Relaxed crystal structures

ThTe (P63/mmc), relaxed in r2SCAN+rVV10:
{"group": "P6_3/mmc", "cell": {"a": 3.978, "c": 8.988}, "sites": [["Th", "2a", 0, 0, 0], ["Te", "2c", "1/3", "2/3", 0.25]]}

ThTe (P63/mmc), relaxed in r2SCAN+rVV10:
{"group": "P6_3/mmc", "cell": {"a": 4.112, "c": 8.532}, "sites": [["Te", "2a", 0, 0, 0], ["Th", "2c", "1/3", "2/3", 0.25]]}
